Relaxed crystal structures

Sc6Ge (P-31m), relaxed in r2SCAN:
{"group": "P-31m", "cell": {"a": 5.961, "c": 5.621}, "sites": [["Sc", "6k", 0.369, 0, 0.2578], ["Ge", "1a", 0, 0, 0]]}

Sc6Ge (Pbcm), relaxed in r2SCAN:
{"group": "Pbcm", "cell": {"a": 5.827, "b": 6.909, "c": 16.631}, "sites": [["Sc", "4c", 0.8942, 0.25, 0], ["Sc", "8e", 0.6016, 0.6061, 0.0831], ["Sc", "8e", 0.1025, 0.4613, 0.1507], ["Sc", "4d", 0.6151, 0.31, 0.25], ["Ge", "4d", 0.1824, 0.1573, 0.25]]}

Sc6Ge (P63/m), relaxed in r2SCAN:
{"group": "P6_3/m", "cell": {"a": 8.531, "c": 4.986}, "sites": [["Sc", "6h", 0.7497, 0.8307, 0.25], ["Sc", "6h", 0.8921, 0.5051, 0.25], ["Ge", "2c", "1/3", "2/3", 0.25]]}

Sc6Ge (P21), relaxed in r2SCAN:
{"group": "P2_1", "cell": {"a": 8.141, "b": 5.826, "c": 27.419, "beta": 91.65}, "sites": [["Ge", "2a", 0.9502, 0.2529, 0.0276], ["Ge", "2a", 0.5577, 0.7542, 0.0287], ["Sc", "2a", 0.2532, 0.0029, 0.0393], ["Sc", "2a", 0.254, 0.5032, 0.0425], ["Sc", "2a", 0.6369, 0.2497, 0.0626], ["Sc", "2a", 0.8749, 0.7531, 0.0662], ["Sc", "2a", 0.0113, 0.2413, 0.1265], ["Sc", "2a", 0.5205, 0.7487, 0.1289], ["Ge", "2a", 0.3759, 0.2479, 0.1218], ["Ge", "2a", 0.1514, 0.7744, 0.1225], ["Sc", "2a", 0.6613, 0.2615, 0.1802], ["Sc", "2a", 0.8851, 0.7658, 0.1928], ["Sc", "2a", 0.3132, 0.0129, 0.2091], ["Sc", "2a", 0.2434, 0.5053, 0.1979], ["Sc", "2a", 0.9771, 0.2557, 0.255], ["Sc", "2a", 0.5424, 0.6303, 0.2529], ["Sc", "2a", 0.1481, 0.7754, 0.2956], ["Sc", "2a", 0.6453, 0.1024, 0.2926], ["Sc", "2a", 0.3053, 0.2866, 0.322], ["Sc", "2a", 0.8097, 0.6013, 0.3301], ["Sc", "2a", 0.4629, 0.7761, 0.3661], ["Sc", "2a", 0.9614, 0.1057, 0.3689], ["Sc", "2a", 0.613, 0.2831, 0.4047], ["Sc", "2a", 0.1175, 0.5965, 0.4056], ["Sc", "2a", 0.7678, 0.7807, 0.4436], ["Sc", "2a", 0.2691, 0.1017, 0.4419], ["Sc", "2a", 0.9218, 0.283, 0.4814], ["Sc", "2a", 0.4239, 0.6028, 0.4818]]}

Sc6Ge (C2/m), relaxed in r2SCAN:
{"group": "C2/m", "cell": {"a": 11.343, "b": 3.679, "c": 16.392, "beta": 105.95}, "sites": [["Ge", "4i", 0.0334, 0.5, 0.2113], ["Sc", "4i", 0.8441, 0, 0.2108], ["Sc", "4i", 0.0975, 0, 0.1036], ["Sc", "4i", 0.8568, 0.5, 0.0494], ["Sc", "4i", 0.1822, 0, 0.3193], ["Sc", "4i", 0.982, 0.5, 0.3718], ["Sc", "4i", 0.3514, 0.5, 0.4781]]}

Sc6Ge (C2/m), relaxed in r2SCAN:
{"group": "C2/m", "cell": {"a": 11.284, "b": 3.673, "c": 15.969, "beta": 97.55}, "sites": [["Ge", "4i", 0.7771, 0.5, 0.1335], ["Sc", "4i", 0.5882, 0, 0.1344], ["Sc", "4i", 0.8672, 0, 0.0293], ["Sc", "4i", 0.9018, 0, 0.2449], ["Sc", "4i", 0.689, 0.5, 0.2949], ["Sc", "4i", 0.0404, 0.5, 0.4004], ["Sc", "4i", 0.8309, 0, 0.4446]]}

Sc6Ge (C2/m), relaxed in r2SCAN:
{"group": "C2/m", "cell": {"a": 11.379, "b": 3.664, "c": 31.637, "beta": 85.79}, "sites": [["Ge", "4i", 0.7364, 0.5, 0.0662], ["Ge", "4i", 0.3816, 0.5, 0.3555], ["Sc", "4i", 0.8587, 0, 0.0152], ["Sc", "4i", 0.5496, 0, 0.0671], ["Sc", "4i", 0.8326, 0, 0.1207], ["Sc", "4i", 0.6053, 0.5, 0.1471], ["Sc", "4i", 0.9208, 0.5, 0.2], ["Sc", "4i", 0.196, 0.5, 0.222], ["Sc", "4i", 0.5124, 0.5, 0.275], ["Sc", "4i", 0.2859, 0, 0.3015], ["Sc", "4i", 0.5703, 0, 0.3556], ["Sc", "4i", 0.2638, 0, 0.4096], ["Sc", "4i", 0.4793, 0.5, 0.4361], ["Sc", "4i", 0.1422, 0.5, 0.4889]]}

Sc6Ge (C2/c), relaxed in r2SCAN:
{"group": "C2/c", "cell": {"a": 18.688, "b": 11.632, "c": 13.779, "beta": 121.04}, "sites": [["Sc", "4e", 0, 0.0021, 0.25], ["Sc", "4e", 0, 0.28, 0.25], ["Sc", "8f", 0.0205, 0.1191, 0.0645], ["Sc", "8f", 0.0629, 0.3777, 0.0766], ["Sc", "8f", 0.0716, 0.5031, 0.8892], ["Sc", "8f", 0.0754, 0.2127, 0.8946], ["Sc", "8f", 0.0916, 0.3638, 0.7048], ["Sc", "8f", 0.1396, 0.0998, 0.709], ["Sc", "8f", 0.1422, 0.2729, 0.5307], ["Sc", "8f", 0.1719, 0.1322, 0.3657], ["Sc", "8f", 0.2016, 0.4011, 0.3385], ["Sc", "8f", 0.2148, 0.1843, 0.1732], ["Sc", "8f", 0.242, 0.3828, 0.0181], ["Ge", "8f", 0.1345, 0.0077, 0.5132], ["Ge", "8f", 0.2035, 0.4835, 0.6533]]}

Sc6Ge (P21), no spin, relaxed in r2SCAN:
{"group": "P2_1", "cell": {"a": 8.095, "b": 5.869, "c": 27.321, "beta": 90.55}, "sites": [["Ge", "2a", 0.9484, 0.2506, 0.0277], ["Ge", "2a", 0.556, 0.7529, 0.0287], ["Sc", "2a", 0.2498, 0.0008, 0.0392], ["Sc", "2a", 0.2508, 0.5014, 0.0431], ["Sc", "2a", 0.6318, 0.2472, 0.0625], ["Sc", "2a", 0.8712, 0.7524, 0.0666], ["Sc", "2a", 0.0021, 0.2395, 0.1272], ["Sc", "2a", 0.512, 0.7537, 0.1287], ["Ge", "2a", 0.3659, 0.2414, 0.1219], ["Ge", "2a", 0.1444, 0.7719, 0.1234], ["Sc", "2a", 0.6452, 0.2612, 0.1806], ["Sc", "2a", 0.878, 0.7773, 0.1947], ["Sc", "2a", 0.2966, 0.0085, 0.2107], ["Sc", "2a", 0.2395, 0.4993, 0.199], ["Sc", "2a", 0.9605, 0.2732, 0.2563], ["Sc", "2a", 0.5343, 0.6329, 0.2553], ["Sc", "2a", 0.1348, 0.777, 0.297], ["Sc", "2a", 0.6353, 0.102, 0.2916], ["Sc", "2a", 0.2957, 0.2859, 0.3216], ["Sc", "2a", 0.7976, 0.6093, 0.3329], ["Sc", "2a", 0.4527, 0.7838, 0.3671], ["Sc", "2a", 0.9523, 0.1113, 0.3696], ["Sc", "2a", 0.6065, 0.2868, 0.4037], ["Sc", "2a", 0.1103, 0.6029, 0.4062], ["Sc", "2a", 0.7661, 0.785, 0.4437], ["Sc", "2a", 0.2668, 0.1085, 0.4415], ["Sc", "2a", 0.919, 0.2877, 0.4818], ["Sc", "2a", 0.4246, 0.609, 0.4813]]}
